Relaxed structures from a DFT study of these cases:
- a layer of atomic N on the Ir(111) surface; 5.2 N atoms/nm²
- subsurface interstitial N under the Ir(111) surface
- inward diffusion of N at the Ir(111) surface
- outward diffusion of N at the Ir(111) surface
- the transition state for diffusion of N into the Ir(111) surface

They can include metastable forms, forms that only their symmetry keeps from distorting, and reference structures, such as a clean host or a free molecule. Many lattices were held, and may come from another functional. Learned potentials proposed many of the starting structures, and made any amorphous part.

A slab (54 Ir and 3 N atoms), relaxed in rev-vdW-DF2 with the first 18 atoms held:
57
Lattice="8.1915 0 0 -4.0958 7.0941 0 0 0 24.6" pbc="T T F"
Ir 1.365 0.788 5.5
Ir 4.096 0.788 5.5
Ir 6.826 0.788 5.5
Ir 0 3.153 5.5
Ir 2.731 3.153 5.5
Ir 5.461 3.153 5.5
Ir -1.365 5.518 5.5
Ir 1.365 5.518 5.5
Ir 4.096 5.518 5.5
Ir 0 0 7.73
Ir 2.731 0 7.73
Ir 5.461 0 7.73
Ir -1.365 2.365 7.73
Ir 1.365 2.365 7.73
Ir 4.096 2.365 7.73
Ir -2.73 4.729 7.73
Ir 0 4.729 7.73
Ir 2.73 4.729 7.73
Ir -0.001 1.576 9.933
Ir 2.732 1.576 9.933
Ir 5.462 1.579 9.933
Ir -1.364 3.941 9.933
Ir 1.366 3.943 9.933
Ir 4.095 3.941 9.933
Ir -2.73 6.308 9.933
Ir -0.001 6.305 9.933
Ir 2.732 6.306 9.933
Ir 1.366 0.778 12.17
Ir 4.087 0.795 12.169
Ir 6.837 0.795 12.169
Ir 5.462 3.143 12.17
Ir -0.009 3.16 12.169
Ir 2.742 3.16 12.169
Ir -1.354 5.524 12.169
Ir 1.366 5.507 12.17
Ir 4.087 5.524 12.169
Ir 5.463 0.001 14.312
Ir 1.367 2.366 14.312
Ir -2.729 4.731 14.312
Ir 0.002 0.001 14.414
Ir 2.733 0.001 14.414
Ir -1.363 2.366 14.414
Ir 4.098 2.366 14.414
Ir 0.002 4.731 14.414
Ir 2.733 4.731 14.414
Ir -0.015 1.568 16.627
Ir 2.753 1.567 16.627
Ir 5.464 1.6 16.627
Ir -1.343 3.932 16.627
Ir 4.081 3.932 16.628
Ir 1.368 3.964 16.627
Ir -2.727 6.329 16.627
Ir -0.015 6.297 16.628
Ir 2.752 6.297 16.627
N 5.465 0.002 17.777
N 1.369 2.367 17.777
N -2.727 4.731 17.777

A slab (54 Ir and 3 N atoms), relaxed in rev-vdW-DF2 with the first 18 atoms held:
57
Lattice="8.1915 0 0 -4.0958 7.0941 0 0 0 24.6" pbc="T T F"
Ir 1.365 0.788 5.5
Ir 4.096 0.788 5.5
Ir 6.826 0.788 5.5
Ir 0 3.153 5.5
Ir 2.731 3.153 5.5
Ir 5.461 3.153 5.5
Ir -1.365 5.518 5.5
Ir 1.365 5.518 5.5
Ir 4.096 5.518 5.5
Ir 0 0 7.73
Ir 2.731 0 7.73
Ir 5.461 0 7.73
Ir -1.365 2.365 7.73
Ir 1.365 2.365 7.73
Ir 4.096 2.365 7.73
Ir -2.73 4.729 7.73
Ir 0 4.729 7.73
Ir 2.73 4.729 7.73
Ir -0.003 1.574 9.932
Ir 2.73 1.575 9.934
Ir 5.46 1.577 9.934
Ir -1.368 3.939 9.938
Ir 1.364 3.941 9.934
Ir 4.092 3.938 9.93
Ir -2.733 6.303 9.938
Ir 0.001 6.306 9.936
Ir 2.731 6.304 9.934
Ir -1.366 5.516 12.132
Ir 1.365 0.783 12.175
Ir 4.086 0.791 12.171
Ir 6.835 0.792 12.166
Ir 5.459 3.144 12.176
Ir -0.003 3.153 12.175
Ir 2.734 3.153 12.178
Ir 1.364 5.505 12.171
Ir 4.088 5.518 12.176
Ir 1.365 2.363 14.35
Ir 5.457 4.725 14.335
Ir 1.362 7.09 14.319
Ir 4.095 2.353 14.403
Ir 6.815 2.369 14.4
Ir -0.009 4.743 14.394
Ir 2.722 4.731 14.403
Ir -1.357 7.077 14.393
Ir 4.096 7.079 14.4
Ir 0 1.574 16.551
Ir 5.487 1.606 16.616
Ir -1.302 3.918 16.621
Ir -0.007 6.3 16.609
Ir 2.772 6.31 16.616
Ir -2.717 6.369 16.621
Ir 2.711 1.575 16.667
Ir 1.356 3.922 16.667
Ir 4.075 3.927 16.739
N 5.486 0.012 17.747
N -2.629 4.786 17.772
N 2.646 3.102 17.904

A slab (54 Ir and 3 N atoms), relaxed in rev-vdW-DF2 with the first 18 atoms held:
57
Lattice="8.1915 0 0 -4.0958 7.0941 0 0 0 24.6" pbc="T T F"
Ir 1.365 0.788 5.5
Ir 4.096 0.788 5.5
Ir 6.826 0.788 5.5
Ir 0 3.153 5.5
Ir 2.731 3.153 5.5
Ir 5.461 3.153 5.5
Ir -1.365 5.518 5.5
Ir 1.365 5.518 5.5
Ir 4.096 5.518 5.5
Ir 0 0 7.73
Ir 2.731 0 7.73
Ir 5.461 0 7.73
Ir -1.365 2.365 7.73
Ir 1.365 2.365 7.73
Ir 4.096 2.365 7.73
Ir -2.73 4.729 7.73
Ir 0 4.729 7.73
Ir 2.73 4.729 7.73
Ir -0.001 1.576 9.938
Ir 2.732 1.575 9.94
Ir 5.461 1.577 9.931
Ir -1.366 3.941 9.941
Ir 1.365 3.942 9.938
Ir 4.099 3.939 9.937
Ir -2.728 6.304 9.937
Ir -0.001 6.305 9.931
Ir 2.729 6.306 9.942
Ir 1.363 0.783 12.171
Ir 4.094 0.789 12.162
Ir 6.832 0.79 12.167
Ir -0.002 3.154 12.178
Ir 2.734 3.157 12.171
Ir 5.461 3.153 12.174
Ir -1.365 5.518 12.175
Ir 1.367 5.512 12.167
Ir 4.095 5.518 12.17
Ir 1.369 7.091 14.34
Ir 4.107 2.35 14.389
Ir 1.362 2.366 14.356
Ir 6.819 2.367 14.414
Ir -2.716 4.721 14.393
Ir -0.006 4.734 14.414
Ir 2.724 4.745 14.391
Ir -1.347 7.091 14.389
Ir 4.079 7.091 14.391
Ir 0.054 1.578 16.548
Ir 1.391 3.893 16.548
Ir 2.693 1.598 16.554
Ir 5.447 1.63 16.617
Ir 4.073 3.932 16.559
Ir -2.734 6.33 16.559
Ir -0.054 6.29 16.617
Ir 2.795 6.268 16.635
Ir -1.364 3.94 16.734
N 1.372 7.089 17.702
N -1.366 3.941 18.674
N -1.366 3.938 19.8

A slab (54 Ir and 3 N atoms), relaxed in rev-vdW-DF2 with the first 18 atoms held:
57
Lattice="8.1915 0 0 -4.0958 7.0941 0 0 0 24.6" pbc="T T F"
Ir 1.365 0.788 5.5
Ir 4.096 0.788 5.5
Ir 6.826 0.788 5.5
Ir 0 3.153 5.5
Ir 2.731 3.153 5.5
Ir 5.461 3.153 5.5
Ir -1.365 5.518 5.5
Ir 1.365 5.518 5.5
Ir 4.096 5.518 5.5
Ir 0 0 7.73
Ir 2.731 0 7.73
Ir 5.461 0 7.73
Ir -1.365 2.365 7.73
Ir 1.365 2.365 7.73
Ir 4.096 2.365 7.73
Ir -2.73 4.729 7.73
Ir 0 4.729 7.73
Ir 2.73 4.729 7.73
Ir 0.002 1.577 9.903
Ir 2.732 1.578 9.943
Ir 5.463 1.577 9.943
Ir -1.366 3.942 9.935
Ir 1.367 3.941 9.943
Ir 4.099 3.943 9.933
Ir -2.73 6.305 9.935
Ir -0.002 6.304 9.944
Ir 2.733 6.306 9.943
Ir 1.352 0.79 12.15
Ir 4.093 0.792 12.176
Ir 6.843 0.797 12.152
Ir -0.005 3.14 12.151
Ir 5.455 3.144 12.179
Ir 2.733 3.154 12.174
Ir -1.363 5.518 12.166
Ir 1.367 5.512 12.176
Ir 4.086 5.516 12.179
Ir 1.369 2.366 14.346
Ir 5.543 0.047 14.367
Ir 2.614 0.05 14.398
Ir 4.102 2.373 14.436
Ir 6.805 2.37 14.423
Ir -0.014 4.603 14.398
Ir 2.741 4.73 14.436
Ir 5.454 4.725 14.364
Ir 4.09 7.072 14.423
N -0.009 6.301 15.343
Ir 0.06 1.611 16.574
Ir 2.688 1.616 16.625
Ir 1.378 3.884 16.625
Ir 5.478 1.587 16.706
Ir -1.309 3.907 16.708
Ir 4.05 3.914 16.671
Ir 2.748 6.316 16.706
Ir -2.731 6.372 16.708
Ir 0.009 6.311 17.251
N 5.458 4.728 17.787
N 5.693 0.134 18.008

A slab (54 Ir and 3 N atoms), relaxed in rev-vdW-DF2 with the first 18 atoms held:
57
Lattice="8.1915 0 0 -4.0958 7.0941 0 0 0 24.6" pbc="T T F"
Ir 1.365 0.788 5.5
Ir 4.096 0.788 5.5
Ir 6.826 0.788 5.5
Ir 0 3.153 5.5
Ir 2.731 3.153 5.5
Ir 5.461 3.153 5.5
Ir -1.365 5.518 5.5
Ir 1.365 5.518 5.5
Ir 4.096 5.518 5.5
Ir 0 0 7.73
Ir 2.731 0 7.73
Ir 5.461 0 7.73
Ir -1.365 2.365 7.73
Ir 1.365 2.365 7.73
Ir 4.096 2.365 7.73
Ir -2.73 4.729 7.73
Ir 0 4.729 7.73
Ir 2.73 4.729 7.73
Ir -0.004 1.574 9.93
Ir 2.735 1.574 9.93
Ir 5.461 1.577 9.94
Ir -1.376 3.947 9.934
Ir 1.365 3.946 9.93
Ir 4.107 3.947 9.934
Ir -2.73 6.294 9.934
Ir 0 6.306 9.94
Ir 2.731 6.306 9.94
Ir 1.365 0.753 12.128
Ir -0.029 3.17 12.128
Ir 2.761 3.171 12.128
Ir 4.083 0.796 12.186
Ir 6.839 0.796 12.186
Ir 5.461 3.142 12.2
Ir -1.355 5.523 12.2
Ir 1.365 5.503 12.186
Ir 4.086 5.523 12.201
Ir 1.366 2.364 14.151
Ir 5.461 0 14.334
Ir 0.003 0.004 14.435
Ir 2.728 0.004 14.436
Ir -1.36 2.365 14.436
Ir 4.091 2.364 14.435
Ir -2.73 4.729 14.369
Ir 0.003 4.725 14.436
Ir 2.729 4.725 14.435
N 1.366 2.364 16.062
Ir 5.462 1.595 16.65
Ir -1.322 3.916 16.684
Ir 4.055 3.916 16.684
Ir -0.016 6.295 16.651
Ir 2.749 6.295 16.65
Ir -2.729 6.353 16.684
Ir -0.124 1.503 16.873
Ir 2.856 1.504 16.873
Ir 1.367 4.085 16.873
N -2.729 4.728 17.777
N 1.367 7.093 17.824

A slab (54 Ir and 3 N atoms), relaxed in rev-vdW-DF2 with the first 18 atoms held:
57
Lattice="8.1915 0 0 -4.0958 7.0941 0 0 0 24.6" pbc="T T F"
Ir 1.365 0.788 5.5
Ir 4.096 0.788 5.5
Ir 6.826 0.788 5.5
Ir 0 3.153 5.5
Ir 2.731 3.153 5.5
Ir 5.461 3.153 5.5
Ir -1.365 5.518 5.5
Ir 1.365 5.518 5.5
Ir 4.096 5.518 5.5
Ir 0 0 7.73
Ir 2.731 0 7.73
Ir 5.461 0 7.73
Ir -1.365 2.365 7.73
Ir 1.365 2.365 7.73
Ir 4.096 2.365 7.73
Ir -2.73 4.729 7.73
Ir 0 4.729 7.73
Ir 2.73 4.729 7.73
Ir -0.002 1.575 9.942
Ir 2.733 1.575 9.94
Ir 5.46 1.579 9.939
Ir -1.364 3.942 9.937
Ir 1.365 3.944 9.94
Ir 4.1 3.943 9.903
Ir -2.729 6.307 9.937
Ir 0.001 6.306 9.94
Ir 2.732 6.303 9.939
Ir 2.752 3.165 12.139
Ir 5.452 3.154 12.145
Ir 4.092 5.509 12.145
Ir 1.369 0.784 12.171
Ir 4.087 0.792 12.181
Ir 6.834 0.792 12.173
Ir -0.001 3.157 12.171
Ir -1.354 5.524 12.183
Ir 1.364 5.507 12.182
Ir -2.73 4.729 14.337
Ir 1.462 2.42 14.35
Ir 4.102 2.368 14.416
Ir 6.708 2.419 14.406
Ir -0.005 4.742 14.439
Ir 2.736 4.732 14.416
Ir 4.084 6.963 14.406
Ir -1.356 7.083 14.439
Ir 1.361 7.091 14.353
N -0.003 1.575 15.328
Ir 2.72 1.602 16.63
Ir 1.382 3.919 16.63
Ir 5.438 1.604 16.685
Ir -1.285 3.882 16.711
Ir 4.084 3.934 16.667
Ir -0.036 6.285 16.655
Ir 2.743 6.272 16.685
Ir -2.741 6.404 16.712
Ir 0.107 1.638 17.199
N -2.695 4.75 17.756
N 1.35 7.085 17.793

A slab (54 Ir and 3 N atoms), relaxed in rev-vdW-DF2 with the first 18 atoms held:
57
Lattice="8.1915 0 0 -4.0958 7.0941 0 0 0 24.6" pbc="T T F"
Ir 1.365 0.788 5.5
Ir 4.096 0.788 5.5
Ir 6.826 0.788 5.5
Ir 0 3.153 5.5
Ir 2.731 3.153 5.5
Ir 5.461 3.153 5.5
Ir -1.365 5.518 5.5
Ir 1.365 5.518 5.5
Ir 4.096 5.518 5.5
Ir 0 0 7.73
Ir 2.731 0 7.73
Ir 5.461 0 7.73
Ir -1.365 2.365 7.73
Ir 1.365 2.365 7.73
Ir 4.096 2.365 7.73
Ir -2.73 4.729 7.73
Ir 0 4.729 7.73
Ir 2.73 4.729 7.73
Ir -0.012 1.581 9.92
Ir 2.731 1.581 9.933
Ir 5.471 1.584 9.917
Ir -1.367 3.929 9.914
Ir 1.368 3.942 9.95
Ir 4.093 3.944 9.946
Ir -2.735 6.305 9.929
Ir 0.001 6.303 9.933
Ir 2.73 6.301 9.948
Ir 1.222 0.873 12.136
Ir 4.238 0.87 12.13
Ir -1.37 5.351 12.124
Ir 6.832 0.778 12.213
Ir 0.012 3.164 12.222
Ir 2.73 3.159 12.205
Ir 5.449 3.155 12.218
Ir 1.369 5.508 12.201
Ir 4.084 5.516 12.204
N -1.365 7.093 12.938
Ir 1.363 2.366 14.416
Ir 5.457 4.723 14.396
Ir 1.37 7.089 14.385
Ir 4.099 2.361 14.478
Ir 6.816 2.361 14.48
Ir -0.014 4.746 14.495
Ir 2.735 4.74 14.46
Ir -4.089 7.084 14.48
Ir -1.35 7.06 14.85
Ir 0.042 1.599 16.635
Ir 1.373 3.904 16.648
Ir 5.453 1.579 16.693
Ir -1.348 3.911 16.713
Ir 4.036 3.911 16.732
Ir 2.751 6.304 16.711
Ir 2.68 1.662 16.756
Ir 0.018 6.232 16.851
Ir -2.773 6.343 16.854
N 5.504 0.028 17.894
N 5.444 4.669 17.885

A slab (54 Ir and 3 N atoms), relaxed in rev-vdW-DF2 with the first 18 atoms held:
57
Lattice="8.1915 0 0 -4.0958 7.0941 0 0 0 24.6" pbc="T T F"
Ir 1.365 0.788 5.5
Ir 4.096 0.788 5.5
Ir 6.826 0.788 5.5
Ir 0 3.153 5.5
Ir 2.731 3.153 5.5
Ir 5.461 3.153 5.5
Ir -1.365 5.518 5.5
Ir 1.365 5.518 5.5
Ir 4.096 5.518 5.5
Ir 0 0 7.73
Ir 2.731 0 7.73
Ir 5.461 0 7.73
Ir -1.365 2.365 7.73
Ir 1.365 2.365 7.73
Ir 4.096 2.365 7.73
Ir -2.73 4.729 7.73
Ir 0 4.729 7.73
Ir 2.73 4.729 7.73
Ir -0.003 1.575 9.948
Ir 5.46 1.58 9.949
Ir -1.363 3.9 9.912
Ir -2.765 6.328 9.912
Ir 0.036 6.327 9.91
Ir 2.734 6.303 9.949
Ir 2.732 1.578 9.954
Ir 1.368 3.942 9.954
Ir 4.096 3.941 9.954
Ir -1.366 5.517 11.911
Ir 1.365 0.785 12.21
Ir 4.087 0.792 12.205
Ir 6.836 0.794 12.214
Ir 5.457 3.148 12.21
Ir -0.003 3.154 12.209
Ir 2.733 3.154 12.206
Ir 1.364 5.507 12.206
Ir 4.09 5.516 12.21
N -1.375 5.512 13.805
Ir 5.466 0.003 14.379
Ir 1.36 2.362 14.413
Ir 4.095 2.348 14.471
Ir 6.815 2.358 14.474
Ir 5.293 4.632 14.538
Ir 2.716 4.737 14.471
Ir 4.085 7.087 14.474
Ir 2.736 0.164 14.582
Ir 0.145 4.652 14.582
Ir 0.049 1.605 16.649
Ir 2.698 1.626 16.73
Ir 5.463 1.612 16.693
Ir 1.393 3.888 16.73
Ir -0.029 6.289 16.737
Ir 2.763 6.289 16.694
Ir -1.306 3.908 16.762
Ir 4.043 3.91 16.792
Ir -2.729 6.373 16.762
N 5.478 0.01 17.815
N -2.711 4.74 17.871

A slab (54 Ir and 3 N atoms), relaxed in rev-vdW-DF2 with the first 18 atoms held:
57
Lattice="8.1915 0 0 -4.0958 7.0941 0 0 0 24.6" pbc="T T F"
Ir 1.365 0.788 5.5
Ir 4.096 0.788 5.5
Ir 6.826 0.788 5.5
Ir 0 3.153 5.5
Ir 2.731 3.153 5.5
Ir 5.461 3.153 5.5
Ir -1.365 5.518 5.5
Ir 1.365 5.518 5.5
Ir 4.096 5.518 5.5
Ir 0 0 7.73
Ir 2.731 0 7.73
Ir 5.461 0 7.73
Ir -1.365 2.365 7.73
Ir 1.365 2.365 7.73
Ir 4.096 2.365 7.73
Ir -2.73 4.729 7.73
Ir 0 4.729 7.73
Ir 2.73 4.729 7.73
Ir 0.003 1.578 9.946
Ir 2.728 1.578 9.946
Ir 5.461 1.564 9.917
Ir -1.365 3.941 9.933
Ir 1.365 3.938 9.946
Ir 4.095 3.941 9.933
Ir -2.73 6.306 9.933
Ir 0.011 6.312 9.917
Ir 2.72 6.312 9.917
Ir 5.461 2.986 12.132
Ir -1.221 5.601 12.133
Ir 3.952 5.601 12.133
Ir 1.365 0.79 12.206
Ir 4.072 0.802 12.215
Ir 6.849 0.802 12.215
Ir 0.002 3.152 12.206
Ir 2.729 3.152 12.206
Ir 1.365 5.491 12.215
N -2.73 4.729 12.94
Ir 5.461 0 14.382
Ir 1.366 2.364 14.395
Ir 4.102 2.365 14.48
Ir 6.821 2.364 14.48
Ir -0.002 4.734 14.481
Ir 2.735 4.734 14.48
Ir -1.362 7.089 14.48
Ir 4.094 7.089 14.48
Ir -2.729 4.729 14.842
Ir 0.056 1.607 16.652
Ir 2.677 1.607 16.652
Ir 5.462 1.622 16.69
Ir 1.367 3.877 16.653
Ir -0.039 6.283 16.691
Ir 2.77 6.283 16.691
Ir -1.264 3.883 16.84
Ir 3.997 3.883 16.839
Ir -2.73 6.42 16.839
N 5.462 0 17.78
N -2.73 4.728 17.882

A slab (54 Ir and 3 N atoms), relaxed in rev-vdW-DF2 with the first 18 atoms held:
57
Lattice="8.1915 0 0 -4.0958 7.0941 0 0 0 24.6" pbc="T T F"
Ir 1.365 0.788 5.5
Ir 4.096 0.788 5.5
Ir 6.826 0.788 5.5
Ir 0 3.153 5.5
Ir 2.731 3.153 5.5
Ir 5.461 3.153 5.5
Ir -1.365 5.518 5.5
Ir 1.365 5.518 5.5
Ir 4.096 5.518 5.5
Ir 0 0 7.73
Ir 2.731 0 7.73
Ir 5.461 0 7.73
Ir -1.365 2.365 7.73
Ir 1.365 2.365 7.73
Ir 4.096 2.365 7.73
Ir -2.73 4.729 7.73
Ir 0 4.729 7.73
Ir 2.73 4.729 7.73
Ir 0 1.579 9.931
Ir 2.738 1.582 9.938
Ir 5.452 1.58 9.937
Ir -1.362 3.942 9.936
Ir 1.363 3.941 9.94
Ir 4.098 3.933 9.938
Ir -2.729 6.303 9.927
Ir -0.001 6.301 9.941
Ir 2.728 6.303 9.929
Ir 1.386 0.799 12.144
Ir 6.808 0.801 12.14
Ir 4.095 5.494 12.134
Ir 4.086 0.794 12.18
Ir -0.001 3.149 12.184
Ir 5.47 3.144 12.19
Ir 2.733 3.154 12.19
Ir -1.36 5.522 12.186
Ir 1.371 5.509 12.182
Ir 4.093 7.083 14.203
Ir 5.46 0 14.336
Ir 5.454 4.735 14.345
Ir 6.827 2.349 14.427
Ir 1.362 2.358 14.379
Ir 4.111 2.366 14.446
Ir -0.002 4.746 14.415
Ir 2.745 4.757 14.43
Ir -1.382 7.083 14.439
N 4.086 7.085 16.138
Ir 2.688 1.603 16.598
Ir 1.37 3.908 16.597
Ir 5.445 1.562 16.673
Ir -1.338 3.9 16.67
Ir 4.053 3.891 16.699
Ir -0.047 6.317 16.669
Ir 0.021 1.767 16.865
Ir -2.608 6.214 16.959
Ir 2.581 6.199 16.951
N 5.266 0.069 17.949
N 5.471 4.493 17.934

A slab (54 Ir and 3 N atoms), relaxed in rev-vdW-DF2 with the first 18 atoms held:
57
Lattice="8.1915 0 0 -4.0958 7.0941 0 0 0 24.6" pbc="T T F"
Ir 1.365 0.788 5.5
Ir 4.096 0.788 5.5
Ir 6.826 0.788 5.5
Ir 0 3.153 5.5
Ir 2.731 3.153 5.5
Ir 5.461 3.153 5.5
Ir -1.365 5.518 5.5
Ir 1.365 5.518 5.5
Ir 4.096 5.518 5.5
Ir 0 0 7.73
Ir 2.731 0 7.73
Ir 5.461 0 7.73
Ir -1.365 2.365 7.73
Ir 1.365 2.365 7.73
Ir 4.096 2.365 7.73
Ir -2.73 4.729 7.73
Ir 0 4.729 7.73
Ir 2.73 4.729 7.73
Ir -0.001 1.576 9.934
Ir 2.73 1.577 9.939
Ir 5.463 1.578 9.935
Ir -1.365 3.945 9.932
Ir 1.361 3.942 9.937
Ir 4.099 3.944 9.939
Ir -2.729 6.306 9.929
Ir -0.001 6.304 9.939
Ir 2.733 6.305 9.931
Ir 1.372 0.787 12.177
Ir 4.09 0.792 12.165
Ir 6.83 0.792 12.166
Ir 5.464 3.146 12.175
Ir -0.002 3.153 12.174
Ir 2.73 3.157 12.166
Ir -1.36 5.523 12.174
Ir 1.369 5.507 12.173
Ir 4.089 5.514 12.169
Ir 5.471 0 14.333
Ir -2.736 4.741 14.34
Ir 1.357 2.36 14.365
Ir 4.107 2.371 14.389
Ir 6.823 2.35 14.403
Ir -0.003 4.741 14.392
Ir 2.741 4.757 14.418
Ir -1.367 7.089 14.416
Ir 4.09 7.09 14.355
Ir 0.025 1.636 16.647
Ir 2.72 1.61 16.552
Ir 5.431 1.605 16.614
Ir -1.314 3.91 16.627
Ir 1.367 3.909 16.57
Ir 4.051 3.902 16.639
Ir -0.031 6.286 16.622
Ir -2.691 6.315 16.691
Ir 2.717 6.285 16.709
N 0.017 0.103 17.831
N 5.347 0.065 17.801
N 5.457 4.604 17.791

A slab (54 Ir and 3 N atoms), relaxed in rev-vdW-DF2 with the first 18 atoms held:
57
Lattice="8.1915 0 0 -4.0958 7.0941 0 0 0 24.6" pbc="T T F"
Ir 1.365 0.788 5.5
Ir 4.096 0.788 5.5
Ir 6.826 0.788 5.5
Ir 0 3.153 5.5
Ir 2.731 3.153 5.5
Ir 5.461 3.153 5.5
Ir -1.365 5.518 5.5
Ir 1.365 5.518 5.5
Ir 4.096 5.518 5.5
Ir 0 0 7.73
Ir 2.731 0 7.73
Ir 5.461 0 7.73
Ir -1.365 2.365 7.73
Ir 1.365 2.365 7.73
Ir 4.096 2.365 7.73
Ir -2.73 4.729 7.73
Ir 0 4.729 7.73
Ir 2.73 4.729 7.73
Ir 0.036 1.597 9.912
Ir 2.733 1.576 9.95
Ir 5.428 1.598 9.916
Ir -1.362 3.943 9.949
Ir 1.367 3.943 9.949
Ir 4.1 3.943 9.948
Ir -2.727 6.307 9.949
Ir 2.733 6.266 9.916
Ir 0 6.305 9.955
Ir 6.837 0.794 11.923
Ir 1.371 0.784 12.209
Ir 4.096 0.791 12.198
Ir 5.464 3.144 12.198
Ir 0.001 3.158 12.207
Ir 2.736 3.155 12.222
Ir -1.358 5.521 12.199
Ir 1.369 5.514 12.198
Ir 4.09 5.524 12.198
N 6.858 0.806 13.821
Ir 1.372 2.368 14.411
Ir 5.46 4.728 14.384
Ir 2.741 0.002 14.455
Ir 4.109 2.368 14.471
Ir 0.008 4.735 14.453
Ir 2.742 4.737 14.471
Ir 1.22 7.009 14.518
Ir -1.376 2.556 14.601
Ir -3.935 6.987 14.602
Ir 2.69 1.598 16.635
Ir 1.365 3.896 16.636
Ir 0.052 1.604 16.687
Ir 5.458 1.615 16.744
Ir 4.053 3.913 16.724
Ir 2.765 6.282 16.744
Ir -1.301 3.932 16.819
Ir -0.03 6.287 16.766
Ir -2.704 6.362 16.82
N 5.474 0.006 17.862
N 5.427 4.706 17.882

A slab (54 Ir and 3 N atoms), relaxed in rev-vdW-DF2 with the first 18 atoms held:
57
Lattice="8.1915 0 0 -4.0958 7.0941 0 0 0 24.6" pbc="T T F"
Ir 1.365 0.788 5.5
Ir 4.096 0.788 5.5
Ir 6.826 0.788 5.5
Ir 0 3.153 5.5
Ir 2.731 3.153 5.5
Ir 5.461 3.153 5.5
Ir -1.365 5.518 5.5
Ir 1.365 5.518 5.5
Ir 4.096 5.518 5.5
Ir 0 0 7.73
Ir 2.731 0 7.73
Ir 5.461 0 7.73
Ir -1.365 2.365 7.73
Ir 1.365 2.365 7.73
Ir 4.096 2.365 7.73
Ir -2.73 4.729 7.73
Ir 0 4.729 7.73
Ir 2.73 4.729 7.73
Ir 0 1.576 9.931
Ir 2.73 1.576 9.947
Ir 5.457 1.579 9.932
Ir -1.366 3.943 9.931
Ir 1.364 3.941 9.946
Ir 4.1 3.944 9.938
Ir -2.729 6.304 9.931
Ir -0.005 6.303 9.935
Ir 2.731 6.301 9.932
Ir 6.825 0.789 12.14
Ir 1.364 0.794 12.162
Ir 4.086 0.795 12.169
Ir 0.004 3.149 12.163
Ir 5.455 3.145 12.169
Ir 2.739 3.158 12.182
Ir -1.361 5.52 12.172
Ir 1.366 5.506 12.169
Ir 4.085 5.517 12.169
Ir 1.308 7.061 14.329
Ir 2.727 0.002 14.415
Ir -1.376 2.44 14.358
Ir 1.383 2.375 14.359
Ir 4.1 2.372 14.428
Ir 0 4.725 14.415
Ir 2.739 4.731 14.427
Ir 5.45 4.723 14.36
Ir -4.035 7.048 14.357
N 6.856 0.8 15.639
Ir 2.697 1.584 16.604
Ir 1.354 3.909 16.604
Ir -0.049 6.278 16.645
Ir 0.125 1.65 16.742
Ir -1.33 3.906 16.672
Ir 4.042 3.912 16.675
Ir -2.744 6.357 16.672
Ir 5.355 1.557 16.897
Ir 2.659 6.227 16.901
N 5.446 4.722 17.774
N 1.161 6.982 17.999

A slab (54 Ir and 3 N atoms), relaxed in rev-vdW-DF2 with the first 18 atoms held:
57
Lattice="8.1915 0 0 -4.0958 7.0941 0 0 0 24.6" pbc="T T F"
Ir 1.365 0.788 5.5
Ir 4.096 0.788 5.5
Ir 6.826 0.788 5.5
Ir 0 3.153 5.5
Ir 2.731 3.153 5.5
Ir 5.461 3.153 5.5
Ir -1.365 5.518 5.5
Ir 1.365 5.518 5.5
Ir 4.096 5.518 5.5
Ir 0 0 7.73
Ir 2.731 0 7.73
Ir 5.461 0 7.73
Ir -1.365 2.365 7.73
Ir 1.365 2.365 7.73
Ir 4.096 2.365 7.73
Ir -2.73 4.729 7.73
Ir 0 4.729 7.73
Ir 2.73 4.729 7.73
Ir -0.001 1.575 9.938
Ir 2.734 1.573 9.944
Ir 5.46 1.58 9.935
Ir -1.367 3.945 9.933
Ir 1.372 3.937 9.938
Ir 4.101 3.941 9.929
Ir -2.729 6.305 9.929
Ir -0.004 6.304 9.937
Ir 2.731 6.306 9.938
Ir 1.367 0.793 12.164
Ir 4.096 0.786 12.183
Ir 6.837 0.788 12.157
Ir 5.465 3.148 12.173
Ir -0.003 3.159 12.162
Ir 2.728 3.165 12.16
Ir -1.367 5.528 12.175
Ir 1.358 5.515 12.173
Ir 4.084 5.518 12.167
Ir 1.377 2.37 14.336
Ir 2.74 0.014 14.426
Ir 5.462 0.024 14.376
Ir -1.392 2.411 14.399
Ir 4.073 2.389 14.381
Ir -0.026 4.737 14.403
Ir 2.725 4.733 14.411
Ir 5.437 4.729 14.36
Ir -4.051 7.053 14.359
N 6.321 1.133 15.931
Ir 0.033 1.596 16.589
Ir 2.664 1.606 16.601
Ir 1.325 3.89 16.563
Ir -2.748 6.366 16.649
Ir -1.389 3.926 16.691
Ir 4.002 3.932 16.661
Ir -0.062 6.266 16.665
Ir 2.675 6.25 16.716
Ir 5.215 1.671 17.368
N 5.402 4.765 17.788
N 1.232 6.805 17.976
